Relaxed structures: P63/mmc Sr(0001) on Fd-3m HfW2(100)

9 cells of Sr(0001) on 5 of HfW2(100), with [1-100] along [001]; the film is strained by +2.1% and −1.8% in the plane and −0.1% along its normal. The learned potential PET-MAD placed the film on the substrate, for up to three pairs of terminations. DFT then relaxed up to 6 Å on each side of the interface, with the rest of the substrate held and the rest of the film rigid, and the same atoms of each slab alone.

The interface (Hf35Sr36W70), relaxed in r2SCAN+rVV10:
141
Lattice="5.3444 5.3444 0 -16.0332 10.6888 0 0 0 38.4" pbc="T T F"
Hf 0.011 2.675 6.709
Hf -10.678 8.019 6.709
Hf -5.333 8.019 6.709
Hf 0.011 8.019 6.709
Hf -10.678 13.363 6.709
W -2.662 4.025 7.425
W 2.682 4.025 7.425
W -8.011 6.67 7.428
W -2.667 6.67 7.428
W 2.678 6.67 7.428
W -13.351 9.369 7.425
W -8.007 9.369 7.425
W -2.662 9.369 7.425
W -13.355 12.014 7.428
W -8.011 12.014 7.428
Hf -5.339 5.343 8.364
Hf 0.005 5.343 8.364
Hf -16.028 10.688 8.364
Hf -10.684 10.688 8.364
Hf -5.339 10.688 8.364
W -4.005 2.674 9.293
W -1.333 2.673 9.292
W 1.34 2.674 9.293
W -12.022 8.017 9.292
W -9.349 8.018 9.293
W -6.677 8.017 9.292
W -4.005 8.018 9.293
W -1.333 8.017 9.292
W -12.022 13.362 9.292
W -9.349 13.362 9.293
Hf -8.015 5.344 10.222
Hf -2.67 5.344 10.222
Hf 2.674 5.344 10.222
Hf -13.359 10.688 10.222
Hf -8.015 10.688 10.222
W 0.002 1.332 11.18
W -5.343 4.011 11.179
W 0.001 4.011 11.179
W -5.343 6.677 11.18
W 0.002 6.677 11.18
W -10.687 9.355 11.179
W -5.343 9.355 11.179
W -10.687 12.021 11.18
W -5.343 12.021 11.18
W -10.687 14.7 11.179
Hf -2.672 2.672 12.126
Hf 2.672 2.672 12.126
Hf -8.017 8.017 12.126
Hf -2.672 8.017 12.126
Hf -8.017 13.361 12.126
W -6.68 5.344 13.071
W -4.008 5.344 13.071
W -1.336 5.344 13.071
W 1.336 5.344 13.071
W 4.008 5.344 13.071
W -14.697 10.689 13.071
W -12.025 10.689 13.071
W -9.353 10.689 13.071
W -6.681 10.689 13.071
W -4.008 10.689 13.071
Hf 0.001 2.675 14.016
Hf -10.69 8.017 14.012
Hf -5.345 8.016 14.015
Hf 0.001 8.015 14.012
Hf -10.686 13.36 14.015
W -2.672 4.003 14.973
W 2.675 4.002 14.96
W -8.014 6.686 14.963
W -2.667 6.682 14.971
W 2.68 6.687 14.963
W -13.367 9.349 14.962
W -8.022 9.349 14.971
W -2.676 9.345 14.963
W -13.357 12.035 14.963
W -8.017 12.03 14.972
Hf 0.005 0.009 15.883
Hf -5.34 5.342 15.88
Hf 0 5.342 15.882
Hf -10.687 10.69 15.88
Hf -5.35 10.688 15.879
W -3.987 2.664 16.887
W -1.334 2.67 16.901
W 1.35 2.676 16.888
W -9.346 8.004 16.882
W -6.693 8.013 16.889
W -4 8.013 16.887
W -1.345 8.018 16.881
W -12.025 13.372 16.888
W -9.345 13.369 16.9
W -6.7 13.367 16.884
Hf 2.681 5.354 17.725
Hf -13.358 10.709 17.735
Hf -2.676 10.682 17.721
Hf -2.661 5.336 17.789
Hf -8.024 10.688 17.792
W -5.309 4.083 18.65
W -5.357 6.574 18.644
W -5.349 9.444 18.642
W -10.703 11.903 18.634
W -10.696 14.837 18.615
W 0.049 1.261 18.691
W 0.049 4.096 18.663
W -0.014 6.608 18.65
W -10.691 9.414 18.657
W -5.389 11.948 18.653
Sr -2.583 2.411 20.337
Sr 2.779 2.786 20.331
Sr -8.007 7.797 20.292
Sr -2.72 8.19 20.29
Sr -8.145 13.637 20.343
Sr -5.074 5.206 21.68
Sr -0.294 5.431 21.663
Sr -10.403 10.589 21.662
Sr -5.722 10.736 21.681
Sr 0.845 1.215 23.764
Sr -10.99 13.133 24.805
Sr 2.158 5.359 24.916
Sr -8.838 6.164 24.875
Sr -4.853 7.471 24.878
Sr -0.807 8.299 24.9
Sr -12.176 8.888 24.89
Sr -2.132 4.17 24.966
Sr -7.985 10.236 25.029
Sr -1.435 1.827 28.417
Sr 2.722 3.015 28.417
Sr -4.404 4.796 28.417
Sr -0.247 5.984 28.417
Sr -7.373 7.765 28.417
Sr -3.216 8.953 28.417
Sr -10.342 10.735 28.417
Sr -6.185 11.922 28.417
Sr -9.154 14.891 28.417
Sr 1.004 1.308 31.86
Sr -1.965 4.277 31.86
Sr 2.192 5.464 31.86
Sr -4.934 7.246 31.86
Sr -0.778 8.433 31.86
Sr -12.06 9.027 31.86
Sr -7.903 10.215 31.86
Sr -3.747 11.402 31.86
Sr -10.873 13.184 31.86

The strained slab of P63/mmc Sr(0001) alone (Sr36), relaxed in r2SCAN+rVV10:
36
Lattice="5.3444 5.3444 0 -16.0332 10.6888 0 0 0 24" pbc="T T F"
Sr -1.352 1.795 6.803
Sr 2.805 2.983 6.803
Sr -4.321 4.765 6.803
Sr -0.164 5.952 6.803
Sr -7.29 7.734 6.803
Sr -3.133 8.921 6.803
Sr -10.259 10.703 6.803
Sr -6.102 11.89 6.803
Sr -9.071 14.86 6.803
Sr 1.077 1.261 10.242
Sr -1.893 4.23 10.242
Sr 2.264 5.417 10.242
Sr -4.862 7.199 10.242
Sr -0.705 8.386 10.242
Sr -11.988 8.98 10.242
Sr -7.831 10.168 10.242
Sr -3.674 11.356 10.242
Sr -10.8 13.137 10.242
Sr -1.408 1.74 13.754
Sr 2.749 2.928 13.754
Sr -4.377 4.709 13.754
Sr -0.22 5.897 13.754
Sr -7.346 7.679 13.754
Sr -3.189 8.866 13.754
Sr -10.315 10.648 13.754
Sr -6.159 11.835 13.754
Sr -9.128 14.804 13.754
Sr 1.031 1.221 17.197
Sr -1.938 4.19 17.197
Sr 2.218 5.378 17.197
Sr -4.907 7.159 17.197
Sr -0.751 8.347 17.197
Sr -12.033 8.94 17.197
Sr -7.877 10.128 17.197
Sr -3.72 11.316 17.197
Sr -10.846 13.097 17.197

The interface (Hf35Sr36W70), relaxed in r2SCAN+rVV10:
141
Lattice="5.3444 5.3444 0 -16.0332 10.6888 0 0 0 38.4" pbc="T T F"
W -2.668 4.111 6.843
W 2.676 4.111 6.843
W -8.011 6.581 6.845
W -2.667 6.581 6.845
W 2.677 6.581 6.845
W -13.357 9.455 6.843
W -8.012 9.455 6.843
W -2.668 9.455 6.843
W -13.356 11.925 6.845
W -8.011 11.925 6.845
Hf -5.339 5.346 7.693
Hf 0.006 5.346 7.693
Hf -16.028 10.691 7.693
Hf -10.683 10.691 7.693
Hf -5.339 10.691 7.693
W -4.009 2.676 8.567
W -1.326 2.672 8.567
W 1.336 2.676 8.567
W -12.015 8.017 8.567
W -9.353 8.021 8.567
W -6.67 8.017 8.567
W -4.009 8.021 8.567
W -1.326 8.017 8.567
W -12.015 13.361 8.567
W -9.353 13.365 8.567
Hf -8.012 5.344 9.514
Hf -2.668 5.344 9.514
Hf 2.676 5.344 9.514
Hf -13.357 10.688 9.514
Hf -8.012 10.688 9.514
W 0.002 1.333 10.467
W -5.342 4.009 10.47
W 0.002 4.009 10.47
W -5.342 6.678 10.467
W 0.002 6.678 10.467
W -10.686 9.354 10.47
W -5.342 9.354 10.47
W -10.687 12.022 10.467
W -5.342 12.022 10.467
W -10.686 14.698 10.47
Hf -2.672 2.673 11.4
Hf 2.672 2.673 11.4
Hf -8.017 8.017 11.4
Hf -2.672 8.017 11.4
Hf -8.017 13.361 11.4
W -6.68 5.344 12.369
W -4.008 5.344 12.369
W -1.336 5.344 12.369
W 1.336 5.344 12.369
W 4.008 5.344 12.369
W -14.697 10.689 12.369
W -12.025 10.689 12.369
W -9.353 10.689 12.369
W -6.681 10.689 12.369
W -4.008 10.689 12.369
Hf 0 2.672 13.313
Hf -10.689 8.017 13.313
Hf -5.344 8.017 13.313
Hf 0 8.017 13.313
Hf -10.689 13.361 13.313
W -2.673 4.011 14.267
W 2.674 4.015 14.257
W -8.02 6.682 14.258
W -2.672 6.673 14.26
W 2.67 6.686 14.266
W -13.36 9.348 14.267
W -8.017 9.361 14.259
W -2.667 9.351 14.259
W -13.363 12.02 14.257
W -8.016 12.024 14.266
Hf 0 0.001 15.214
Hf -5.352 5.349 15.21
Hf 0.003 5.342 15.215
Hf -10.694 10.694 15.214
Hf -5.337 10.686 15.209
W 1.323 2.666 16.133
W -9.386 8.023 16.149
W -6.68 8.024 16.131
W -4.008 8.012 16.134
W -12.012 13.37 16.132
W -1.333 2.671 16.155
W -12.002 8.017 16.169
W -1.304 8.013 16.153
W 1.312 8.02 16.169
W -9.357 13.365 16.156
Hf -8.016 5.349 17.012
Hf -2.684 5.353 17.049
Hf 2.671 5.353 17.03
Hf -13.36 10.684 17.033
Hf -8.008 10.686 17.045
W -0.014 1.308 18.123
W 0.018 3.974 18.088
W -5.392 4.123 18.125
W 0.059 6.577 18.104
W -5.418 6.705 18.088
W -5.27 9.335 18.079
W -10.762 9.468 18.102
W -5.296 11.921 18.129
W -10.709 12.067 18.095
W -10.666 14.728 18.126
Hf 2.672 2.677 18.689
Hf -8.134 8.034 18.676
Hf -2.564 8.019 18.689
Hf -2.777 2.715 18.759
Hf -7.913 13.314 18.761
Sr 3.304 5.239 20.744
Sr -7.945 5.387 20.675
Sr -13.948 10.787 20.738
Sr -3.916 5.884 20.934
Sr -6.673 10.064 20.933
Sr -0.349 3.545 21.222
Sr -0.008 7.584 21.301
Sr -10.68 8.405 21.296
Sr -10.335 12.465 21.251
Sr -4.243 8.943 24.392
Sr 1.813 3.023 24.534
Sr -2.525 1.87 24.572
Sr -8.391 7.755 24.588
Sr -7.321 11.943 24.632
Sr -10.214 14.998 24.651
Sr -5.517 4.775 24.75
Sr -1.352 5.906 24.776
Sr -11.424 10.698 24.817
Sr -0.769 3.57 28.201
Sr 3.388 4.758 28.201
Sr -7.895 5.352 28.201
Sr -3.738 6.539 28.201
Sr 0.418 7.727 28.201
Sr -10.864 8.321 28.201
Sr -6.707 9.508 28.201
Sr -13.833 11.29 28.201
Sr -9.676 12.478 28.201
Sr -2.487 1.863 31.644
Sr 1.67 3.051 31.644
Sr -5.456 4.832 31.644
Sr -1.299 6.02 31.644
Sr -8.425 7.801 31.644
Sr -4.269 8.989 31.644
Sr -11.395 10.77 31.644
Sr -7.238 11.958 31.644
Sr -10.207 14.927 31.644
